Relaxed structures: Pm-3n W(100) on Fm-3m ScS(100)

1 cell of W(100) on 2 of ScS(100), with [001] along [001]; the film is strained by +3.3% and +3.3% in the plane and −1.7% along its normal. The learned potential PET-MAD placed the film on the substrate, for up to three pairs of terminations. DFT then relaxed up to 6 Å on each side of the interface, with the rest of the substrate held and the rest of the film rigid, and the same atoms of each slab alone.

The interface (S10Sc10W20), relaxed in r2SCAN+rVV10:
40
Lattice="3.6805 3.6805 0 -3.6805 3.6805 0 0 0 38.4" pbc="T T F"
S -1.84 5.516 7.297
S 1.84 5.516 7.297
Sc 0 3.675 7.602
Sc 0 7.355 7.602
Sc -1.839 5.517 9.982
Sc 1.841 5.517 9.982
S -0.001 3.676 10.064
S -0.001 7.356 10.064
Sc 0 0 12.608
S -1.84 1.84 12.608
S 1.84 1.84 12.608
Sc 0 3.68 12.608
S 0.002 3.681 15.182
Sc -1.838 5.521 15.153
Sc -1.839 1.841 15.288
S -3.679 3.681 15.287
S -1.837 5.521 17.648
Sc 0.003 3.681 17.763
S -1.837 1.841 18.01
Sc -3.678 3.68 18.378
W -1.837 5.52 20.094
W -0.924 2.753 20.291
W 0.933 4.61 20.292
W -3.674 3.684 21.191
W -1.834 1.843 22.593
W 0.935 2.754 22.592
W -0.923 4.612 22.593
W -3.675 3.683 23.736
W -0.917 2.762 25.048
W 0.928 4.604 25.047
W -1.834 5.525 25.048
W -3.672 3.681 26.27
W -1.831 1.844 27.518
W 0.94 2.752 27.526
W -0.921 4.611 27.528
W -3.673 3.683 28.769
W -0.905 2.772 29.901
W 0.926 4.598 29.903
W -1.828 5.529 30.122
W 0.011 0.011 31.102

The strained slab of Pm-3n W(100) alone (W20), relaxed in r2SCAN+rVV10:
20
Lattice="3.6805 3.6805 0 -3.6805 3.6805 0 0 0 24" pbc="T T F"
W 1.84 1.846 6.524
W -0.905 2.782 6.627
W 0.905 4.591 6.626
W -0.002 0.004 7.448
W -1.841 1.845 8.92
W 0.933 2.752 8.926
W -0.935 4.619 8.927
W 0 0.006 10.063
W 1.839 1.847 11.362
W -0.924 2.764 11.363
W 0.921 4.606 11.362
W 0.002 0.003 12.584
W -1.838 1.847 13.832
W 0.933 2.755 13.841
W -0.928 4.614 13.842
W 0.001 0.005 15.083
W -0.911 2.774 16.216
W 0.919 4.601 16.218
W 1.846 1.852 16.436
W 0.005 0.014 17.416

The interface (S10Sc10W20), relaxed in r2SCAN+rVV10:
40
Lattice="3.6805 3.6805 0 -3.6805 3.6805 0 0 0 38.4" pbc="T T F"
S -1.84 5.516 7.374
S 1.84 5.516 7.374
Sc 0 3.675 7.68
Sc 0 7.355 7.68
S -0.001 3.676 10.142
Sc -1.839 5.517 10.059
Sc 1.841 5.517 10.059
S -0.001 7.356 10.142
Sc 0 0 12.685
S -1.84 1.84 12.685
S 1.84 1.84 12.685
Sc 0 3.68 12.685
S 0.003 0.003 15.341
Sc -1.837 1.843 15.288
Sc 1.843 1.843 15.276
S 0.003 3.683 15.327
S -1.833 1.846 17.799
S -1.834 5.526 17.809
Sc -3.677 3.683 18.404
Sc 0.008 3.687 18.427
W -1.828 1.853 20.203
W -3.662 3.696 21.269
W 0.942 2.772 21.364
W -0.903 4.617 21.361
W -1.82 1.855 22.613
W 0.02 3.696 23.79
W -2.747 4.609 23.806
W -0.894 6.462 23.806
W -1.819 1.856 25.086
W 0.939 2.777 26.281
W -3.659 3.695 26.283
W -0.899 4.616 26.281
W -1.819 1.855 27.583
W 0.022 3.698 28.714
W -2.746 4.608 28.703
W -0.892 6.464 28.702
W -1.813 1.856 30.203
W 0.944 2.781 30.985
W -0.881 4.604 30.987
W -3.654 3.702 31.053

The strained slab of Pm-3n W(100) alone (W20), relaxed in r2SCAN+rVV10:
20
Lattice="3.6805 3.6805 0 -3.6805 3.6805 0 0 0 24" pbc="T T F"
W -1.816 1.859 6.582
W -3.655 3.699 7.6
W 0.95 2.774 7.748
W -0.896 4.62 7.747
W -1.815 1.858 8.925
W -2.74 4.614 10.133
W -0.891 6.463 10.134
W 0.025 3.699 10.176
W -1.815 1.858 11.453
W 0.942 2.78 12.627
W -3.655 3.698 12.629
W -0.895 4.619 12.628
W -1.815 1.858 13.93
W -2.743 4.611 15.049
W -0.888 6.467 15.049
W 0.026 3.701 15.061
W -1.81 1.859 16.549
W 0.948 2.784 17.331
W -0.877 4.607 17.334
W -3.65 3.705 17.4
